Relaxed surfaces of CsAs2Ru8Al8Ti6Os8 (P4/mmm)

Miller indices refer to the conventional cell with roughly a = 4.3 Å, c = 28.1 Å. A slab's termination, or an adsorbate's site, needn't be the most stable one. Unless it was free, the lattice is the bulk crystal's, which may come from another functional.

A (102) slab (24 Al, 6 As, 3 Cs, 24 Os, 24 Ru and 18 Ti atoms), relaxed in r2SCAN with the first 65 atoms held:
99
Lattice="4.2877 0 0 0 29.4408 0 0 0 33.1264" pbc="T T F"
Ti 2.144 15.685 12.466
Ru 0 1.483 12.624
Al 0 9.381 12.788
Os 0 17.158 12.915
Ti 2.144 3.012 13.09
Ru 2.144 10.817 13.225
Al 2.144 18.593 13.352
Os 0 4.374 13.504
Al 0 12.223 13.653
Cs 0 26.943 13.653
Os 0 20.071 13.802
Al 2.144 5.852 13.954
Ru 2.144 13.628 14.081
Ti 2.144 21.433 14.216
Os 0 7.287 14.391
Al 0 15.064 14.518
Ru 2.144 0.859 14.675
Ru 0 22.962 14.682
Ti 2.144 8.76 14.84
Os 2.144 16.534 14.966
As 2.144 24.053 15.014
Al 0 2.23 15.093
Ru 0 10.192 15.276
Ti 0 17.985 15.408
Os 2.144 3.749 15.555
Al 2.144 11.598 15.704
Os 2.144 19.447 15.853
Ti 0 5.211 16
Ru 0 13.004 16.132
Al 0 20.966 16.315
Os 2.144 6.663 16.442
As 2.144 28.584 16.394
Ti 2.144 14.436 16.568
Ru 0 0.234 16.726
Ru 2.144 22.338 16.733
Al 0 8.133 16.89
Os 0 15.909 17.017
Ti 2.144 1.763 17.191
Ru 2.144 9.568 17.327
Al 2.144 17.345 17.454
Os 0 3.125 17.606
Al 0 10.974 17.755
Cs 0 25.694 17.755
Os 0 18.822 17.904
Al 2.144 4.603 18.056
Ru 2.144 12.379 18.183
Ti 2.144 20.184 18.318
Os 0 6.038 18.493
Al 0 13.815 18.62
Ru 0 21.713 18.784
Ru 2.144 29.05 18.777
Ti 2.144 7.511 18.941
Os 2.144 15.285 19.067
As 2.144 22.804 19.116
Al 0 0.981 19.194
Ru 0 8.944 19.378
Ti 0 16.736 19.509
Os 2.144 2.5 19.657
Al 2.144 10.349 19.806
Os 2.144 18.198 19.954
Ti 0 3.962 20.102
Ru 0 11.755 20.234
Al 0 19.717 20.417
Os 2.144 5.414 20.544
Ti 2.144 13.187 20.67
As 2.144 2.128 8.021
Ru 0 3.02 8.677
Ti 2.144 4.53 8.997
Cs 0 28.878 9.193
Os 0 5.87 9.509
Al 2.144 7.252 9.74
Os 0 8.484 10.318
Ru 2.144 2.262 10.512
Ti 2.144 9.98 10.796
Al 0 3.559 11.065
Ru 0 11.448 11.235
Os 2.144 5.072 11.457
Al 2.144 12.849 11.579
Ti 0 6.492 11.949
Ru 0 14.216 12.055
As 2.144 0.427 12.208
Os 2.144 7.942 12.343
Ru 2.144 21.073 20.852
Al 0 6.859 20.978
Os 0 14.65 21.109
Ru 2.144 8.256 21.39
Al 2.144 16.054 21.537
Al 0 9.725 21.802
Os 0 17.504 21.981
Ru 2.144 11.156 22.286
Ti 2.144 18.874 22.408
Al 0 12.533 22.704
Ru 0 20.345 22.916
Os 2.144 13.94 23.087
As 2.144 21.436 23.281
Ti 0 15.418 23.546
Os 2.144 16.895 23.971
Al 0 18.27 24.491
Ru 2.144 19.543 24.778

A (111) slab (32 Al, 8 As, 4 Cs, 32 Os, 32 Ru and 24 Ti atoms), relaxed in r2SCAN with the first 52 atoms held:
132
Lattice="6.0637 0 0 3.0319 28.3269 0 0 0 28.1203" pbc="T T F"
Ti 3.032 22.276 11.848
Os 1.516 8.709 11.912
Os 4.548 8.709 11.912
Al 6.064 22.439 11.865
As 3.032 24.999 12.141
Ru 1.516 11.729 12.237
Ru 4.548 11.729 12.237
Cs 6.064 27.353 12.394
As 6.064 1.381 12.648
Ru 4.548 14.651 12.551
Ru 7.58 14.651 12.551
Al 3.032 3.941 12.923
Ti 6.064 4.104 12.941
Os 4.548 17.671 12.876
Os 7.58 17.671 12.876
Os 4.548 20.698 13.202
Os 7.58 20.698 13.202
Ti 3.032 7.039 13.257
Al 6.064 7.055 13.258
Ru 4.548 23.703 13.526
Ru 7.58 23.703 13.526
Al 3.032 10.075 13.583
Ti 6.064 10.078 13.584
Al 3.032 13.028 13.901
Al 6.064 13.028 13.901
Al 3.032 15.981 14.219
Ti 6.064 15.978 14.219
Ru 1.516 2.353 14.277
Ru 4.548 2.353 14.277
Ti 3.032 19.017 14.546
Al 6.064 19 14.544
Os 1.516 5.357 14.6
Os 4.548 5.357 14.6
Os 1.516 8.385 14.926
Os 4.548 8.385 14.926
Ti 6.064 21.952 14.862
Al 3.032 22.115 14.88
As 6.064 24.675 15.155
Ru 1.516 11.405 15.251
Ru 4.548 11.405 15.251
Cs 3.032 27.029 15.409
Ru 4.548 14.326 15.566
Ru 7.58 14.326 15.566
As 3.032 1.056 15.662
Al 6.064 3.616 15.938
Os 4.548 17.346 15.891
Os 7.58 17.346 15.891
Ti 3.032 3.779 15.955
Os 4.548 20.374 16.217
Os 7.58 20.374 16.217
Al 3.032 6.731 16.273
Ti 6.064 6.714 16.271
Ru 1.307 3.626 8.309
Ru 4.757 3.626 8.309
Ti 6.064 16.386 8.412
Al 3.032 16.465 8.352
Os 1.231 6.179 8.641
Os 4.833 6.179 8.641
Al 6.064 19.541 8.613
Ti 3.032 19.565 8.607
Os 1.248 8.745 8.875
Os 4.816 8.745 8.875
Ti 6.064 22.575 8.922
Cs 3.032 27.774 8.943
Al 3.032 22.667 8.99
As 6.064 25.32 9.243
As 3.032 2.029 9.25
Ru 1.458 12.092 9.364
Ru 4.605 12.092 9.364
Ru 4.523 14.867 9.541
Ru 7.604 14.867 9.541
Ti 3.032 4.569 9.847
Os 4.54 17.942 9.803
Os 7.587 17.942 9.803
Os 4.554 20.978 10.11
Os 7.574 20.978 10.11
Al 6.064 4.363 10.179
Al 3.032 7.416 10.248
Ti 3.032 10.434 10.366
Ru 4.539 23.978 10.443
Ru 7.588 23.978 10.443
Ti 6.064 7.37 10.498
Al 6.064 10.411 10.609
Al 3.032 13.289 10.95
Al 6.064 13.345 10.994
Ru 1.543 2.718 11.184
Ru 4.521 2.718 11.184
Ti 3.032 16.233 11.233
Al 6.064 16.269 11.245
Os 1.555 5.701 11.641
Os 4.509 5.701 11.641
Al 3.032 19.296 11.556
Ti 6.064 19.31 11.563
Ti 3.032 9.789 16.527
Al 6.064 9.768 16.558
Ru 4.517 23.385 16.598
Ru 7.611 23.385 16.598
Al 3.032 12.75 16.923
Al 6.064 12.75 16.916
Ti 3.032 15.62 17.076
Al 6.064 15.708 17.18
Ru 1.515 2.062 17.352
Ru 4.549 2.062 17.352
Ti 6.064 18.545 17.547
Al 3.032 18.768 17.54
Al 6.064 21.765 17.63
Os 1.512 5.05 17.708
Os 4.552 5.05 17.708
Ti 3.032 21.565 17.916
Os 1.519 8.073 18.013
Os 4.544 8.073 18.013
Ru 1.5 11.107 18.345
Ru 4.563 11.107 18.345
As 3.032 24.127 18.497
As 6.064 0.724 18.585
Ru 4.595 14.258 18.602
Ru 7.533 14.258 18.602
Al 3.032 3.346 18.805
Os 4.279 16.995 18.815
Os 7.849 16.995 18.815
Ti 6.064 3.438 18.895
Cs 6.064 26.674 18.862
Ti 3.032 6.44 19.214
Al 6.064 6.453 19.222
Os 4.844 20.048 19.17
Os 7.283 20.048 19.17
Al 3.032 9.507 19.446
Ti 6.064 9.495 19.475
Ru 4.751 22.547 19.478
Ru 7.377 22.547 19.478
Al 3.032 12.644 19.627
Al 6.064 12.58 19.685

A (203) slab (40 Al, 10 As, 5 Cs, 40 Os, 40 Ru and 30 Ti atoms), relaxed in r2SCAN with the first 88 atoms held:
165
Lattice="4.2877 0 0 0 57.7785 0 0 0 30.5215" pbc="T T F"
Os 2.144 17.167 12.621
Os 0 46.057 12.621
Os 0 7.903 12.704
Os 2.144 36.793 12.704
Cs 0 55.869 12.662
Ti 2.144 9.404 13.047
Ti 0 18.647 12.958
Al 0 38.291 13.046
Al 2.144 47.519 12.955
As 2.144 29.289 13.19
Os 2.144 20.136 13.299
Os 0 49.026 13.299
Ru 2.144 1.511 13.443
Ru 0 10.864 13.38
Ru 0 30.401 13.443
Ru 2.144 39.754 13.38
Ti 2.144 50.414 13.616
Al 2.144 12.297 13.707
Al 0 21.684 13.652
Al 0 41.186 13.707
Al 0 2.909 13.763
Ti 2.144 31.959 13.799
Ru 0 13.729 14.035
Ru 2.144 23.082 13.971
Ru 2.144 42.619 14.035
Ru 0 51.972 13.971
Os 2.144 4.457 14.116
Os 0 33.346 14.116
As 2.144 53.084 14.225
Ti 2.144 15.189 14.368
Al 0 44.081 14.369
Ti 0 5.947 14.456
Al 2.144 34.853 14.46
Os 0 16.69 14.711
Os 2.144 45.579 14.711
Os 2.144 7.426 14.794
Cs 0 26.503 14.752
Os 0 36.315 14.794
Al 2.144 18.153 15.045
Ti 0 47.058 15.048
Al 0 8.924 15.136
Ti 2.144 37.816 15.137
As 2.144 57.7 15.28
Os 0 19.659 15.389
Os 2.144 48.548 15.389
Ru 0 1.034 15.534
Ru 2.144 10.387 15.47
Ru 2.144 29.923 15.534
Ru 0 39.276 15.47
Ti 2.144 21.047 15.706
Al 0 50.096 15.742
Al 0 11.82 15.797
Al 2.144 40.709 15.797
Ti 2.144 2.592 15.889
Al 0 31.321 15.853
Ru 2.144 13.252 16.125
Ru 0 22.605 16.061
Ru 0 42.141 16.125
Ru 2.144 51.494 16.061
Os 0 3.98 16.206
Os 2.144 32.869 16.206
As 2.144 23.717 16.315
Al 0 14.715 16.459
Ti 0 34.359 16.546
Ti 2.144 43.601 16.458
Al 2.144 5.486 16.55
Os 2.144 16.213 16.801
Os 0 45.102 16.801
Cs 0 54.915 16.842
Os 0 6.949 16.884
Os 2.144 35.838 16.884
Ti 0 17.692 17.138
Al 2.144 46.565 17.135
Ti 2.144 8.45 17.227
Al 0 37.336 17.226
As 2.144 28.334 17.37
Os 2.144 19.182 17.479
Os 0 48.071 17.479
Ru 2.144 0.557 17.624
Ru 0 9.91 17.56
Ru 0 29.446 17.624
Ru 2.144 38.799 17.56
Al 0 20.73 17.832
Ti 2.144 49.459 17.796
Al 0 1.955 17.943
Al 2.144 11.342 17.888
Al 0 40.232 17.888
Ti 2.144 31.004 17.979
Al 2.144 7.449 8.308
Os 0 8.888 8.614
As 2.144 30.576 8.889
Ti 2.144 10.381 8.991
Ru 0 11.894 9.294
Ru 2.144 2.805 9.421
Ru 0 31.53 9.436
Al 2.144 13.304 9.521
Al 0 4.04 9.582
Ti 2.144 33.083 9.625
Os 2.144 5.413 9.922
Ru 0 14.681 9.923
Os 0 34.481 10.03
Ti 0 6.941 10.209
Al 2.144 35.887 10.173
Ti 2.144 16.189 10.272
Cs 0 27.616 10.356
Os 0 17.724 10.598
Os 2.144 8.434 10.66
Os 0 37.183 10.653
Al 2.144 19.119 10.753
As 2.144 0.951 11.041
Al 0 9.902 11.001
Ti 2.144 38.722 11.018
Os 0 20.473 11.218
Ru 0 2.06 11.305
Ru 2.144 11.366 11.28
Ru 2.144 30.96 11.334
Ru 0 40.235 11.347
Ti 2.144 21.91 11.483
Al 2.144 41.651 11.608
Ti 2.144 3.577 11.745
Al 0 12.788 11.682
Al 0 32.333 11.734
Ru 2.144 14.247 11.937
As 2.144 24.511 11.914
Ru 0 23.422 11.969
Os 2.144 33.855 12.038
Ru 0 43.048 11.973
Os 0 4.984 12.06
Al 0 15.674 12.302
Al 2.144 6.46 12.359
Ti 0 35.333 12.404
Ti 2.144 44.54 12.354
Os 2.144 3.45 18.211
Ru 0 12.783 18.194
Ru 2.144 22.117 18.181
Os 0 32.309 18.16
Ru 2.144 41.71 18.215
Ru 0 50.975 18.181
Ti 2.144 14.205 18.537
Al 0 43.124 18.539
As 2.144 52.099 18.47
Ti 0 5.007 18.569
Os 2.144 44.554 18.803
Os 2.144 6.547 18.924
Os 0 15.722 18.878
Cs 0 25.478 19.076
Al 2.144 17.152 19.205
Ti 0 46.078 19.173
Al 0 7.971 19.305
Os 0 18.632 19.547
Os 2.144 47.606 19.49
Ru 2.144 9.384 19.626
Al 0 10.872 19.919
Ti 2.144 20.034 19.876
Al 0 49.013 19.923
Ru 2.144 50.316 20.092
Ru 2.144 12.327 20.298
Ru 0 21.538 20.296
Al 0 13.728 20.62
As 2.144 22.661 20.582
Os 2.144 15.156 20.895
Ti 0 16.661 21.255
Os 2.144 18.166 21.573
Al 0 19.566 22.007
Ru 2.144 20.861 22.194
